Relaxed crystal structures

CdIn2Se4 (R-3m), relaxed in HSE06+D3:
{"group": "R-3m", "cell": {"a": 4.083, "c": 39.294}, "sites": [["Cd", "3a", 0, 0, 0], ["In", "6c", 0, 0, 0.2341], ["Se", "6c", 0, 0, 0.1292], ["Se", "6c", 0, 0, 0.2973]]}

CaIn2Te2Se2 (R-3m), relaxed in HSE06+D3:
{"group": "R-3m", "cell": {"a": 4.318, "c": 41.061}, "sites": [["Ca", "3a", 0, 0, 0], ["In", "6c", 0, 0, 0.2373], ["Te", "6c", 0, 0, 0.1281], ["Se", "6c", 0, 0, 0.2975]]}

CaIn2Se4 (R-3m), relaxed in HSE06+D3:
{"group": "R-3m", "cell": {"a": 4.133, "c": 39.82}, "sites": [["Ca", "3a", 0, 0, 0], ["In", "6c", 0, 0, 0.2322], ["Se", "6c", 0, 0, 0.1298], ["Se", "6c", 0, 0, 0.2941]]}

CaIn2S4 (R-3m), relaxed in HSE06+D3:
{"group": "R-3m", "cell": {"a": 3.98, "c": 37.804}, "sites": [["Ca", "3a", 0, 0, 0], ["In", "6c", 0, 0, 0.2315], ["S", "6c", 0, 0, 0.1291], ["S", "6c", 0, 0, 0.2937]]}

Tl2CaS4 (R-3m), relaxed in HSE06+D3:
{"group": "R-3m", "cell": {"a": 4.041, "c": 38.084}, "sites": [["Ca", "3a", 0, 0, 0], ["Tl", "6c", 0, 0, 0.2318], ["S", "6c", 0, 0, 0.1302], ["S", "6c", 0, 0, 0.2951]]}

SrIn2Se4 (R-3m), relaxed in HSE06+D3:
{"group": "R-3m", "cell": {"a": 4.198, "c": 40.455}, "sites": [["Sr", "3a", 0, 0, 0], ["In", "6c", 0, 0, 0.2297], ["Se", "6c", 0, 0, 0.1308], ["Se", "6c", 0, 0, 0.2906]]}

Li4SrSb2 (R-3m), relaxed in HSE06+D3:
{"group": "R-3m", "cell": {"a": 4.572, "c": 24.481}, "sites": [["Sr", "3a", 0, 0, 0], ["Li", "6c", 0, 0, 0.4323], ["Li", "6c", 0, 0, 0.1361], ["Sb", "6c", 0, 0, 0.2473]]}

Li4BaAs2 (R-3m), relaxed in HSE06+D3:
{"group": "R-3m", "cell": {"a": 4.339, "c": 24.28}, "sites": [["Ba", "3a", 0, 0, 0], ["Li", "6c", 0, 0, 0.4373], ["Li", "6c", 0, 0, 0.1379], ["As", "6c", 0, 0, 0.2421]]}

CaIn2Se4 (Cccm), relaxed in HSE06+D3:
{"group": "Cccm", "cell": {"a": 6.691, "b": 10.404, "c": 10.501}, "sites": [["Ca", "4a", 0, 0, 0.25], ["In", "8l", 0.0043, 0.2783, 0], ["Se", "8k", 0.25, 0.25, 0.1881], ["Se", "8l", 0.215, 0.9356, 0]]}

CaIn2Se4 (Fddd), relaxed in HSE06+D3:
{"group": "Fddd", "origin": 2, "cell": {"a": 13.319, "b": 20.842, "c": 21.22}, "sites": [["Ca", "8a", 0.125, 0.125, 0.125], ["Ca", "8b", 0.125, 0.125, 0.625], ["Ca", "16f", 0.125, 0.3721, 0.125], ["In", "32h", 0.0895, 0, 0.9454], ["In", "32h", 0.124, 0.2504, 0.4891], ["Se", "32h", 0.0013, 0.094, 0.5003], ["Se", "32h", 0.0012, 0.345, 0.2495], ["Se", "32h", 0.0159, 0.0016, 0.1587], ["Se", "32h", 0.0188, 0.2515, 0.5935]]}

CaIn2Se4 (Pnma), relaxed in HSE06+D3:
{"group": "Pnma", "cell": {"a": 11.987, "b": 3.952, "c": 13.973}, "sites": [["Ca", "4c", 0.2419, 0.25, 0.1656], ["In", "4c", 0.0659, 0.25, 0.3901], ["In", "4c", 0.0843, 0.25, 0.9029], ["Se", "4c", 0.096, 0.25, 0.5751], ["Se", "4c", 0.2936, 0.25, 0.8284], ["Se", "4c", 0.3731, 0.25, 0.536], ["Se", "4c", 0.4626, 0.25, 0.2809]]}
